Relaxed structures from a DFT study of Li on Al's site paired with one Al vacancy in LiAl (Fd-3m)

They can include metastable forms and reference structures, such as a clean host or a free molecule. Learned potentials proposed many of the starting structures, and made any amorphous part.

A periodic cell (Al52Li55), relaxed in r2SCAN:
107
Lattice="0 9.5155 9.5155 9.5155 0 9.5155 9.5155 9.5155 0" pbc="T T T"
Li 1.591 1.596 1.579
Al 7.915 7.909 1.565
Li 4.723 4.759 1.654
Li 3.154 3.145 3.079
Li 6.301 6.315 3.128
Li 9.565 9.557 3.121
Al 3.148 6.367 3.232
Al 4.759 1.583 4.741
Li 4.743 4.749 4.746
Al 1.593 4.756 4.739
Li 7.951 7.931 4.735
Al 7.937 11.103 4.749
Al 7.934 4.74 4.752
Al 4.747 7.911 4.755
Al 11.121 7.908 4.771
Li 11.095 11.098 4.751
Al 6.353 0.02 6.333
Li 6.37 3.143 6.316
Al 3.17 3.169 6.335
Al 0.019 6.327 6.347
Al 6.35 6.341 6.336
Li 3.145 6.352 6.334
Al 3.188 9.496 6.339
Li 6.356 9.506 6.33
Li 12.689 9.494 6.335
Li 9.522 12.691 6.313
Li 9.558 6.314 6.385
Al 9.537 9.488 6.372
Al 7.946 1.583 7.927
Li 7.94 4.749 7.944
Al 4.764 4.753 7.922
Al 1.579 7.938 7.925
Li 4.757 7.94 7.929
Al 7.932 7.911 7.939
Al 14.263 7.971 7.938
Al 4.755 11.052 7.931
Al 11.105 11.107 7.927
Li 14.285 11.107 7.917
Al 7.978 14.258 7.921
Li 11.101 14.26 7.919
Li 11.032 4.759 7.963
Li 7.901 11.132 7.951
Li 11.288 7.749 8.094
Al 13.253 5.659 8.948
Li 6.083 12.924 9.383
Li 9.608 3.145 9.532
Al 6.351 3.169 9.516
Al 3.175 6.341 9.511
Li 6.353 6.352 9.541
Al 9.454 6.367 9.539
Al 6.347 9.496 9.498
Li 9.539 9.476 9.524
Li 15.867 9.494 9.512
Al 12.685 9.573 9.516
Al 3.205 12.622 9.481
Al 9.534 12.686 9.505
Li 12.686 12.681 9.515
Li 9.523 15.865 9.493
Li 3.124 9.555 9.561
Li 14.108 7.749 10.914
Li 11.239 4.888 10.963
Al 11.159 7.862 11.043
Al 7.947 4.756 11.093
Al 4.761 7.939 11.107
Li 7.913 7.942 11.118
Li 4.808 11.091 11.094
Al 7.904 11.126 11.071
Li 11.095 11.116 11.107
Al 14.274 11.108 11.096
Li 17.451 11.098 11.106
Li 7.919 14.247 11.072
Al 11.103 14.267 11.099
Li 14.283 14.26 11.101
Li 11.102 17.436 11.1
Al 9.523 3.202 12.679
Al 6.339 6.327 12.667
Li 9.541 6.351 12.661
Li 6.363 9.52 12.709
Al 9.54 9.504 12.662
Li 12.677 9.476 12.663
Al 15.83 9.488 12.664
Al 6.349 12.681 12.689
Li 9.505 12.662 12.697
Al 12.697 12.686 12.668
Li 15.889 12.691 12.679
Al 9.518 15.843 12.684
Li 12.708 15.865 12.678
Al 12.698 19.012 12.701
Al 14.281 14.258 14.223
Al 7.919 7.898 14.283
Li 11.083 7.941 14.289
Li 7.951 11.101 14.251
Al 11.131 11.126 14.298
Li 14.25 11.131 14.301
Li 11.13 14.246 14.283
Li 17.433 14.281 14.284
Li 14.299 17.43 14.298
Li 9.493 9.52 15.839
Al 9.513 12.681 15.853
Al 15.831 12.703 15.886
Al 12.761 15.812 15.857
Li 15.728 15.727 15.989
Li 12.819 12.924 16.119
Li 11.108 11.091 17.394
Li 17.419 17.43 17.419
Al 15.86 15.812 18.956
Al 19.016 19.012 19.019

A periodic cell (Al52Li55), relaxed in r2SCAN:
107
Lattice="0 9.5155 9.5155 9.5155 0 9.5155 9.5155 9.5155 0" pbc="T T T"
Al 0.014 0.008 0.012
Al 6.336 6.33 0.012
Li 1.585 1.616 1.602
Li 4.726 4.759 1.602
Al 7.933 7.926 1.571
Al 3.293 3.048 3.082
Al 6.333 3.234 3.137
Li 6.307 6.291 3.103
Al 12.626 9.526 3.138
Li 9.568 9.552 3.103
Al 3.164 6.343 3.186
Al 9.514 6.346 3.188
Al 6.344 9.516 3.172
Al 9.518 12.695 3.186
Li 4.819 1.525 4.67
Al 1.611 4.733 4.729
Li 4.736 4.745 4.742
Al 7.895 4.746 4.734
Al 4.751 7.92 4.748
Li 7.927 7.932 4.74
Al 11.114 7.965 4.734
Al 7.94 11.109 4.747
Li 11.113 11.122 4.743
Li 6.318 3.088 6.277
Al 3.177 3.167 6.312
Li 3.134 6.329 6.332
Al 6.342 6.342 6.339
Li 9.53 6.329 6.328
Al 3.183 9.519 6.345
Al 9.516 9.517 6.339
Li 12.772 9.541 6.278
Al 6.34 12.676 6.345
Li 9.53 12.725 6.332
Li 6.334 9.526 6.357
Al 15.866 9.509 6.406
Al 7.933 1.574 7.946
Al 4.753 4.745 7.912
Li 7.931 4.742 7.932
Al 1.579 7.939 7.933
Li 4.733 7.929 7.93
Al 7.94 7.918 7.915
Li 11.118 7.929 7.932
Al 14.285 7.927 7.946
Li 7.93 11.127 7.931
Al 11.114 11.107 7.912
Li 14.261 11.115 7.933
Al 7.921 14.28 7.933
Li 11.101 14.274 7.919
Al 11.127 4.732 7.956
Al 4.746 11.113 7.953
Li 9.564 3.118 9.55
Al 6.343 3.175 9.517
Al 3.19 6.355 9.528
Li 6.339 6.366 9.545
Al 9.508 6.352 9.537
Al 6.359 9.5 9.464
Li 9.493 9.521 9.544
Al 12.685 9.517 9.517
Li 15.876 9.499 9.497
Al 3.199 12.659 9.548
Al 9.505 12.67 9.528
Li 12.674 12.7 9.519
Li 9.508 15.867 9.492
Li 12.741 6.296 9.55
Li 3.108 9.565 9.583
Li 6.294 12.751 9.583
Al 7.943 4.739 11.109
Li 11.128 4.731 11.139
Al 11.12 7.917 11.108
Li 14.258 7.936 11.109
Li 11.105 11.109 11.094
Al 14.275 11.099 11.099
Li 17.439 11.117 11.109
Li 7.955 14.286 11.098
Al 11.097 14.278 11.104
Li 14.266 14.27 11.094
Li 11.09 17.421 11.098
Al 4.78 7.991 11.152
Li 7.814 8.046 11.225
Li 4.925 10.934 11.185
Al 7.868 11.079 11.153
Li 9.507 6.353 12.717
Al 9.555 9.516 12.677
Li 12.671 9.524 12.697
Li 9.494 12.661 12.692
Al 12.689 12.687 12.692
Li 15.85 12.704 12.697
Al 15.859 15.82 12.677
Li 12.714 15.88 12.692
Li 7.795 10.974 14.127
Li 14.4 17.578 14.128
Al 7.881 7.978 14.239
Li 11.105 7.926 14.285
Al 11.102 11.097 14.28
Li 14.278 11.097 14.274
Li 11.105 14.269 14.278
Al 14.278 14.273 14.28
Li 17.449 14.269 14.284
Al 9.499 6.36 15.848
Al 9.488 12.674 15.84
Al 12.701 15.887 15.84
Li 9.469 9.508 15.857
Li 12.696 12.679 15.855
Li 15.867 15.906 15.857
Li 11.106 11.115 17.436
Li 14.26 14.268 17.437
Li 17.451 17.439 17.475

A periodic cell (Al52Li55), relaxed in r2SCAN:
107
Lattice="0 9.5155 9.5155 9.5155 0 9.5155 9.5155 9.5155 0" pbc="T T T"
Al 3.208 3.183 0.061
Li 1.587 1.613 1.587
Li 4.75 4.748 1.622
Al 7.917 7.909 1.557
Li 3.184 3.151 3.092
Li 6.298 6.314 3.126
Li 9.574 9.546 3.106
Al 4.76 1.577 4.741
Al 1.58 4.758 4.735
Al 4.741 7.907 4.744
Li 7.945 7.927 4.74
Al 7.957 11.072 4.735
Al 7.915 4.747 4.753
Li 4.747 4.761 4.75
Al 11.123 7.921 4.769
Li 11.101 11.104 4.757
Al 6.341 0.01 6.345
Li 6.371 3.143 6.317
Al 3.168 3.176 6.334
Al 9.444 3.15 6.327
Al 6.345 6.348 6.341
Li 3.146 6.353 6.35
Al 3.177 9.476 6.339
Li 6.318 9.539 6.344
Li 12.707 9.499 6.341
Al 6.412 12.648 6.313
Li 9.486 12.707 6.322
Li 9.584 6.279 6.383
Al 12.725 6.386 6.386
Al 9.534 9.496 6.355
Al 9.519 15.854 6.352
Al 7.926 1.581 7.926
Li 11.164 4.653 7.864
Al 4.764 4.754 7.919
Li 7.94 4.758 7.944
Al 1.576 7.937 7.93
Li 4.751 7.938 7.945
Al 7.948 7.91 7.942
Al 11.096 11.119 7.927
Li 14.281 11.114 7.924
Al 4.698 11.168 7.906
Al 7.912 14.275 7.928
Li 11.094 14.261 7.921
Li 11.169 7.894 8.001
Al 14.249 7.953 7.958
Li 7.942 11.091 7.951
Al 12.769 6.06 9.41
Li 9.609 3.146 9.486
Al 6.349 3.177 9.517
Al 3.169 6.34 9.51
Li 6.34 6.349 9.537
Al 9.549 6.322 9.512
Al 6.332 9.528 9.495
Li 9.536 9.489 9.547
Li 15.857 9.508 9.504
Li 3.115 9.588 9.546
Al 12.686 9.571 9.516
Al 9.504 12.698 9.511
Li 12.688 12.698 9.52
Li 9.518 15.862 9.487
Li 6.262 12.73 9.553
Al 11.166 7.879 11.039
Li 14.195 7.88 11.026
Li 11.077 4.742 11.132
Al 7.954 4.756 11.101
Al 4.75 7.942 11.106
Li 7.936 7.927 11.091
Li 4.785 11.076 11.126
Al 7.928 11.103 11.108
Li 11.086 11.124 11.1
Al 14.274 11.12 11.1
Li 17.443 11.105 11.099
Li 7.923 14.293 11.095
Al 11.095 14.272 11.095
Li 14.284 14.272 11.101
Li 11.098 17.434 11.094
Al 12.67 6.339 12.683
Li 9.533 6.386 12.662
Li 6.353 9.505 12.696
Al 9.543 9.518 12.681
Li 12.663 9.514 12.686
Al 15.828 9.51 12.684
Al 6.344 12.681 12.685
Li 9.516 12.687 12.728
Al 12.687 12.697 12.656
Li 15.863 12.7 12.724
Al 19.013 12.689 12.704
Al 9.536 15.835 12.709
Li 12.701 15.845 12.702
Al 15.841 15.847 12.688
Al 12.685 19.023 12.691
Li 7.921 11.084 14.247
Al 7.934 7.931 14.271
Li 11.093 7.923 14.268
Al 11.128 11.141 14.315
Al 14.24 14.243 14.319
Li 17.453 14.31 14.262
Li 14.275 17.457 14.278
Li 14.147 11.215 14.382
Li 11.241 14.149 14.415
Li 9.511 9.54 15.863
Li 15.813 15.877 15.882
Li 14.184 14.03 17.223
Li 11.225 11.215 17.313
Li 17.416 17.439 17.459
Al 9.518 9.524 19.008
Al 15.78 15.816 18.986

A periodic cell (Al52Li55), relaxed in r2SCAN:
107
Lattice="0 9.5155 9.5155 9.5155 0 9.5155 9.5155 9.5155 0" pbc="T T T"
Al 6.329 6.329 0.025
Al 4.721 4.72 1.563
Al 7.938 7.938 1.589
Li 1.677 1.677 1.667
Li 9.584 9.583 3.124
Li 6.292 6.292 3.206
Al 9.508 6.334 3.179
Al 6.335 9.508 3.179
Al 4.466 4.465 4.33
Al 4.67 1.636 4.7
Al 1.637 4.67 4.7
Al 11.112 7.932 4.736
Al 7.932 11.112 4.736
Li 11.21 11.21 4.657
Al 7.958 4.766 4.755
Li 7.906 7.905 4.781
Al 4.767 7.958 4.755
Li 6.236 3.25 6.245
Li 3.25 6.235 6.245
Al 6.245 6.245 6.239
Al 6.321 0.043 6.309
Al 0.043 6.321 6.309
Li 9.534 6.344 6.338
Al 12.669 6.35 6.345
Al 3.183 9.509 6.325
Li 6.344 9.534 6.338
Al 9.52 9.519 6.322
Li 12.684 9.542 6.314
Al 6.35 12.669 6.345
Li 9.542 12.684 6.314
Al 12.681 12.681 6.399
Al 7.93 1.599 7.926
Al 11.106 4.738 7.92
Li 7.913 4.775 7.899
Al 1.6 7.929 7.927
Li 4.775 7.913 7.899
Al 7.898 7.897 7.909
Li 11.079 7.941 7.941
Al 14.276 7.939 7.917
Al 4.738 11.106 7.92
Li 7.941 11.079 7.941
Al 11.084 11.084 7.949
Li 14.269 11.096 7.934
Al 7.939 14.276 7.917
Li 11.097 14.269 7.934
Al 4.749 4.749 7.969
Li 6.341 6.341 9.543
Al 9.532 6.319 9.532
Li 12.682 6.319 9.499
Al 6.32 9.532 9.532
Li 9.49 9.489 9.518
Al 12.675 9.501 9.527
Li 15.869 9.496 9.512
Li 6.319 12.681 9.499
Al 9.501 12.675 9.527
Li 12.672 12.671 9.523
Al 15.858 12.689 9.523
Li 9.497 15.869 9.512
Al 12.69 15.858 9.523
Li 9.597 3.142 9.595
Li 3.142 9.597 9.595
Al 7.928 4.743 11.112
Al 4.743 7.927 11.112
Li 7.94 7.94 11.085
Al 11.093 7.919 11.095
Li 14.225 7.88 11.132
Al 7.92 11.093 11.095
Li 11.073 11.073 11.082
Al 14.279 11.096 11.101
Li 17.443 11.096 11.108
Li 7.881 14.225 11.132
Al 11.096 14.279 11.101
Li 14.27 14.269 11.105
Li 11.097 17.443 11.108
Li 11.301 4.681 11.271
Li 4.681 11.301 11.272
Al 6.346 6.346 12.671
Li 9.524 6.301 12.696
Li 12.697 6.398 12.69
Li 6.301 9.524 12.696
Al 9.513 9.513 12.668
Li 12.688 9.516 12.684
Li 6.398 12.696 12.69
Li 9.516 12.687 12.684
Al 12.679 12.679 12.678
Li 15.871 12.69 12.688
Al 18.974 12.708 12.702
Li 12.69 15.871 12.688
Al 12.709 18.973 12.702
Li 11.144 7.902 14.232
Li 7.902 11.143 14.232
Al 7.93 7.93 14.264
Al 11.098 11.098 14.273
Li 14.283 11.103 14.274
Li 11.103 14.283 14.274
Al 14.274 14.274 14.272
Li 17.415 14.269 14.283
Li 14.269 17.415 14.283
Al 9.51 12.698 15.84
Li 9.508 9.507 15.854
Li 12.693 12.693 15.867
Li 15.869 15.869 15.86
Li 11.11 11.11 17.435
Li 14.286 14.286 17.416
Li 17.446 17.446 17.434
Al 9.523 9.523 19.028
Al 12.718 12.718 18.962

A periodic cell (Al52Li55), relaxed in r2SCAN:
107
Lattice="0 9.5155 9.5155 9.5155 0 9.5155 9.5155 9.5155 0" pbc="T T T"
Al 6.348 6.336 0.028
Li 1.574 1.519 1.563
Al 4.822 4.726 1.565
Al 7.956 7.953 1.572
Li 2.925 3.24 2.875
Li 6.374 6.367 3.131
Li 9.567 9.576 3.141
Al 3.184 0.015 3.179
Al 9.505 6.338 3.179
Al 6.335 9.499 3.172
Al 4.662 4.692 4.494
Al 4.698 1.652 4.726
Al 7.915 4.774 4.745
Al 4.754 7.885 4.728
Al 11.116 7.947 4.737
Al 7.947 11.118 4.738
Al 1.619 4.698 4.804
Li 7.919 7.923 4.781
Li 11.133 11.147 4.768
Al 6.327 0.03 6.321
Li 6.282 3.232 6.303
Al 0.035 6.331 6.326
Li 3.222 6.289 6.313
Al 6.295 6.292 6.302
Li 9.518 6.348 6.327
Al 12.674 6.353 6.339
Al 3.183 9.496 6.319
Li 6.337 9.501 6.335
Al 9.519 9.511 6.346
Li 12.704 9.531 6.334
Al 6.35 12.68 6.345
Li 9.512 12.682 6.347
Al 12.705 12.699 6.382
Al 7.947 1.613 7.943
Al 11.104 4.739 7.889
Li 7.952 4.765 7.946
Al 1.592 7.929 7.926
Li 4.773 7.926 7.92
Al 7.935 7.9 7.94
Al 14.261 7.92 7.945
Al 4.74 11.112 7.937
Li 7.932 11.078 7.926
Al 11.101 11.098 7.941
Li 14.266 11.104 7.933
Al 7.939 14.288 7.918
Li 11.104 14.257 7.923
Al 4.757 4.76 7.971
Li 11.092 7.922 7.967
Al 12.685 3.222 9.533
Li 6.342 6.357 9.544
Al 6.354 9.515 9.519
Li 9.495 9.528 9.511
Al 12.676 9.52 9.525
Li 15.864 9.501 9.511
Li 6.355 12.685 9.471
Al 9.504 12.675 9.522
Li 12.682 12.678 9.528
Al 15.854 12.69 9.528
Li 9.502 15.862 9.512
Al 12.688 15.864 9.529
Li 12.568 6.204 9.619
Al 9.567 6.303 9.566
Li 3.139 9.574 9.562
Li 9.717 3.264 9.714
Al 7.907 4.741 11.119
Li 7.974 7.926 11.099
Li 14.189 7.858 11.126
Al 4.742 7.953 11.117
Al 11.088 7.986 11.089
Al 7.916 11.104 11.099
Li 11.079 11.076 11.088
Al 14.279 11.098 11.104
Li 17.471 11.118 11.098
Li 4.803 11.177 11.128
Li 7.878 14.205 11.134
Al 11.096 14.278 11.105
Li 14.279 14.27 11.112
Li 11.095 17.454 11.113
Li 9.642 6.197 12.585
Li 12.608 6.258 12.592
Al 9.546 3.204 12.677
Al 6.341 6.351 12.675
Li 6.323 9.518 12.715
Al 9.513 9.532 12.675
Li 12.697 9.516 12.695
Li 6.355 12.689 12.689
Li 9.517 12.69 12.699
Al 12.682 12.681 12.681
Li 15.866 12.682 12.699
Li 12.692 15.87 12.687
Al 7.952 7.914 14.249
Li 11.146 7.868 14.199
Li 7.887 11.149 14.232
Al 11.101 11.102 14.274
Li 14.289 11.104 14.277
Li 11.114 14.284 14.28
Al 14.274 14.279 14.27
Li 17.455 14.27 14.259
Li 14.256 17.442 14.271
Li 9.507 9.509 15.848
Al 9.499 12.702 15.826
Li 12.707 12.689 15.86
Li 15.861 15.873 15.852
Li 11.099 11.136 17.45
Li 17.443 17.442 17.433
Li 14.263 14.291 17.455
Al 9.512 9.504 19.002

A periodic cell (Al52Li55), relaxed in r2SCAN:
107
Lattice="0 9.5155 9.5155 9.5155 0 9.5155 9.5155 9.5155 0" pbc="T T T"
Al 6.356 6.344 0.021
Li 1.665 1.628 1.627
Al 4.724 4.725 1.56
Al 7.936 7.873 1.608
Li 9.434 9.647 3.073
Li 3.132 3.153 3.152
Al 6.334 3.17 3.169
Li 6.324 6.315 3.161
Al 9.505 6.329 3.175
Al 4.724 1.562 4.724
Al 1.556 4.74 4.738
Al 7.93 4.75 4.749
Al 4.774 7.945 4.728
Li 7.921 7.934 4.721
Al 11.092 7.938 4.734
Li 11.082 11.097 4.735
Li 4.733 4.752 4.75
Al 7.934 11.114 4.792
Al 6.356 0.022 6.342
Li 6.324 3.162 6.315
Al 9.506 3.177 6.328
Li 3.169 6.347 6.344
Al 6.339 6.339 6.337
Li 9.522 6.335 6.334
Al 12.688 6.35 6.349
Al 3.18 9.509 6.338
Li 6.336 9.514 6.341
Al 9.513 9.509 6.342
Li 12.693 9.5 6.341
Li 9.513 12.701 6.346
Al 12.687 12.681 6.34
Al 0.014 6.375 6.374
Al 6.35 12.684 6.356
Al 7.937 1.608 7.871
Al 4.773 4.731 7.944
Li 7.921 4.723 7.933
Al 11.093 4.736 7.937
Li 4.743 7.925 7.923
Al 7.927 7.925 7.923
Li 11.101 7.928 7.927
Al 4.754 11.108 7.926
Li 7.933 11.098 7.92
Al 11.098 11.096 7.925
Al 7.927 14.277 7.932
Li 11.118 14.281 7.917
Al 1.599 7.964 7.962
Al 14.302 7.955 7.953
Li 14.307 11.106 7.952
Al 3.181 6.341 9.508
Li 6.336 6.343 9.513
Al 9.513 6.344 9.508
Li 12.693 6.344 9.5
Al 6.34 9.514 9.512
Li 9.514 9.512 9.51
Al 12.681 9.517 9.516
Al 15.921 12.64 9.549
Li 6.341 12.691 9.501
Al 9.518 12.688 9.513
Li 12.679 12.69 9.506
Li 9.514 15.859 9.502
Li 9.434 3.073 9.645
Li 3.172 9.554 9.554
Li 18.949 9.556 9.554
Li 16.015 9.661 9.659
Li 11.081 4.736 11.095
Al 7.935 4.793 11.111
Al 4.755 7.928 11.108
Li 7.933 7.922 11.097
Al 11.097 7.927 11.095
Li 14.308 7.954 11.106
Li 4.753 11.107 11.106
Al 7.929 11.101 11.099
Li 11.109 11.103 11.101
Al 14.244 11.103 11.101
Li 14.31 14.246 11.095
Li 7.926 14.278 11.11
Al 11.103 14.275 11.102
Li 11.053 17.439 11.07
Al 15.921 9.552 12.639
Li 15.995 12.57 12.568
Al 18.99 12.65 12.648
Li 9.512 6.347 12.699
Al 12.687 6.341 12.679
Al 6.35 6.357 12.682
Li 6.342 9.504 12.69
Al 9.517 9.515 12.687
Li 12.68 9.509 12.688
Li 9.52 12.689 12.687
Al 12.686 12.689 12.687
Li 12.7 15.864 12.69
Al 12.666 19.009 12.659
Li 14.31 11.097 14.245
Al 7.927 7.933 14.275
Li 11.117 7.919 14.278
Li 7.926 11.113 14.277
Al 11.103 11.104 14.273
Li 11.103 14.279 14.276
Al 14.299 14.257 14.256
Li 17.45 14.26 14.259
Li 14.271 17.46 14.267
Li 9.515 9.503 15.856
Li 12.699 12.693 15.863
Li 15.863 15.873 15.871
Li 11.053 11.071 17.438
Li 14.27 14.269 17.459
Li 17.461 17.506 17.505
Al 12.666 12.66 19.008

A periodic cell (Al52Li55), relaxed in r2SCAN:
107
Lattice="0 9.5155 9.5155 9.5155 0 9.5155 9.5155 9.5155 0" pbc="T T T"
Li 1.672 1.624 1.561
Al 7.94 7.934 1.555
Al 4.768 4.75 1.673
Li 9.598 9.565 3.107
Al 0.033 3.188 3.164
Li 3.111 3.182 3.217
Li 6.347 3.166 3.194
Al 3.184 6.329 3.182
Li 6.363 6.382 3.181
Al 6.352 9.514 3.168
Al 4.741 1.587 4.742
Li 4.826 4.715 4.698
Al 7.928 4.76 4.737
Li 7.974 7.945 4.738
Al 7.941 11.123 4.745
Al 1.567 4.772 4.771
Al 4.749 7.939 4.755
Al 11.127 7.927 4.753
Li 11.123 11.064 4.756
Al 6.323 0.027 6.336
Li 6.347 3.148 6.34
Al 3.176 3.167 6.334
Al 9.485 3.182 6.332
Li 3.176 6.338 6.335
Al 6.357 6.341 6.323
Li 9.501 6.342 6.324
Li 6.364 9.507 6.325
Al 9.522 9.511 6.344
Li 12.689 9.521 6.338
Li 9.514 12.668 6.335
Al 3.189 9.518 6.353
Al 7.935 1.573 7.926
Al 4.764 4.753 7.918
Li 7.948 4.767 7.909
Al 11.026 4.751 7.933
Al 1.596 7.943 7.934
Li 4.774 7.942 7.931
Al 7.924 7.924 7.923
Li 11.102 7.894 7.929
Al 14.281 7.966 7.928
Li 7.893 11.074 7.946
Al 11.091 11.105 7.941
Li 14.263 11.091 7.938
Al 7.98 14.289 7.916
Li 11.077 14.254 7.925
Al 4.79 11.031 7.96
Li 12.815 6.238 9.402
Li 6.27 12.868 9.358
Li 9.506 3.139 9.542
Al 6.354 3.171 9.512
Li 6.355 6.336 9.52
Al 9.493 6.344 9.503
Al 0.03 9.532 9.505
Al 6.321 9.483 9.538
Li 9.484 9.518 9.534
Al 12.681 9.514 9.51
Li 15.873 9.52 9.516
Al 9.487 12.675 9.53
Li 12.688 12.697 9.507
Al 12.684 15.839 9.507
Li 9.52 15.867 9.521
Li 3.197 9.536 9.594
Li 11.152 4.789 11.03
Al 7.941 4.752 11.112
Al 4.756 7.883 11.109
Li 7.915 7.927 11.099
Al 11.107 7.911 11.09
Li 14.27 7.915 11.085
Al 7.844 11.115 11.063
Li 11.114 11.095 11.088
Al 14.274 11.103 11.1
Li 17.458 11.098 11.108
Al 4.78 11.325 11.075
Al 11.09 14.26 11.097
Li 14.276 14.262 11.108
Li 11.122 17.441 11.116
Li 7.863 14.248 11.155
Al 3.233 9.547 12.639
Li 9.502 6.341 12.698
Li 6.282 9.528 12.654
Al 9.489 9.536 12.673
Li 12.683 9.519 12.686
Li 9.504 12.657 12.671
Al 12.68 12.687 12.683
Li 15.881 12.691 12.684
Li 12.679 15.838 12.694
Al 15.854 15.838 12.682
Al 9.52 15.856 12.692
Li 7.876 11.132 14.236
Al 14.279 14.257 14.244
Al 7.894 7.92 14.286
Li 11.107 7.935 14.268
Al 11.113 11.119 14.296
Li 14.287 11.116 14.275
Li 11.095 14.265 14.311
Li 17.438 14.263 14.3
Li 14.251 17.436 14.287
Al 9.527 6.364 15.864
Li 9.499 9.512 15.855
Al 15.812 12.708 15.921
Al 12.714 15.797 15.916
Li 12.82 12.789 15.975
Li 15.731 15.733 15.981
Li 11.145 11.156 17.424
Li 17.414 17.432 17.456
Li 12.865 12.85 18.877
Al 15.79 15.788 19.012

A periodic cell (Al52Li55), relaxed in r2SCAN:
107
Lattice="0 9.5155 9.5155 9.5155 0 9.5155 9.5155 9.5155 0" pbc="T T T"
Al 6.321 6.309 0.023
Al 4.719 4.744 1.625
Al 7.957 7.948 1.566
Li 1.666 1.647 1.676
Li 9.592 9.567 3.131
Li 6.336 6.348 3.174
Al 9.509 6.336 3.176
Al 6.357 9.514 3.171
Li 4.687 4.574 4.557
Li 11.226 11.215 4.639
Al 4.703 1.612 4.706
Al 1.627 4.71 4.695
Al 4.751 7.943 4.748
Al 7.944 11.12 4.729
Al 7.937 4.769 4.761
Li 7.961 7.925 4.762
Al 11.09 7.924 4.755
Al 6.325 0.028 6.313
Li 6.324 3.163 6.323
Al 9.505 3.188 6.345
Al 0.022 6.329 6.329
Li 3.187 6.31 6.306
Al 6.325 6.331 6.321
Li 6.354 9.524 6.314
Al 9.524 9.539 6.332
Li 12.684 9.529 6.305
Li 9.525 12.688 6.316
Li 9.504 6.336 6.372
Al 12.667 6.327 6.363
Al 6.332 12.665 6.352
Al 12.697 12.685 6.365
Al 7.937 1.577 7.924
Al 4.759 4.75 7.93
Li 7.936 4.771 7.917
Al 1.607 7.945 7.938
Li 11.079 7.924 7.926
Al 14.279 7.934 7.924
Al 4.756 11.087 7.894
Al 11.103 11.113 7.932
Li 14.271 11.091 7.941
Al 7.926 14.262 7.927
Li 11.087 14.259 7.933
Al 11.092 4.736 7.959
Li 4.773 7.978 7.956
Al 7.898 7.956 7.951
Li 7.898 11.057 7.958
Al 6.35 3.171 9.513
Li 6.343 6.335 9.518
Al 9.518 6.333 9.526
Li 12.69 6.336 9.529
Al 0.046 9.549 9.516
Li 9.516 9.524 9.519
Al 12.68 9.513 9.509
Li 15.876 9.514 9.503
Al 9.499 12.671 9.528
Li 12.687 12.694 9.504
Al 12.691 15.843 9.507
Li 9.503 15.855 9.499
Li 9.517 3.141 9.559
Al 6.241 9.609 9.608
Li 6.293 12.647 9.552
Li 3.23 9.635 9.675
Al 7.923 4.755 11.111
Al 4.747 7.883 11.115
Al 11.096 7.936 11.107
Li 14.283 7.947 11.094
Li 7.901 7.964 11.069
Al 7.933 11.101 11.095
Li 11.11 11.096 11.09
Al 14.275 11.102 11.101
Li 17.452 11.098 11.106
Li 7.887 14.241 11.148
Al 11.095 14.27 11.093
Li 14.275 14.27 11.1
Li 11.107 17.426 11.095
Li 11.249 4.657 11.162
Al 4.518 11.495 11.435
Li 6.262 9.571 12.633
Al 6.341 6.337 12.678
Li 9.521 6.318 12.681
Al 12.706 6.374 12.673
Al 9.503 9.531 12.671
Li 12.681 9.512 12.687
Li 6.418 12.691 12.702
Li 9.513 12.68 12.678
Al 12.681 12.693 12.691
Li 15.874 12.704 12.693
Al 18.99 12.715 12.681
Li 12.68 15.848 12.705
Al 12.712 18.974 12.679
Li 7.906 11.133 14.24
Al 7.922 7.935 14.26
Li 11.101 7.93 14.265
Al 11.094 11.102 14.275
Li 14.287 11.093 14.26
Li 11.07 14.282 14.294
Al 14.281 14.272 14.279
Li 17.431 14.275 14.283
Li 14.271 17.439 14.28
Al 12.7 9.521 15.848
Li 9.508 9.508 15.861
Li 12.696 12.689 15.858
Li 15.865 15.861 15.873
Li 11.135 11.128 17.426
Li 17.453 17.452 17.448
Li 14.253 14.256 17.469
Li 12.757 12.7 18.958
